Relaxed crystal structures

MgB2 (P6/mmm), relaxed in PBEsol:
{"group": "P6/mmm", "cell": {"a": 3.063, "c": 3.499}, "sites": [["Mg", "1a", 0, 0, 0], ["B", "2d", "1/3", "2/3", 0.5]]}

WB2 (P63/mmc), relaxed in r2SCAN:
{"group": "P6_3/mmc", "cell": {"a": 3.01, "c": 13.971}, "sites": [["W", "4f", "1/3", "2/3", 0.6354], ["B", "2b", 0, 0, 0.25], ["B", "2c", "1/3", "2/3", 0.25], ["B", "4f", "1/3", "2/3", 0.0232]]}
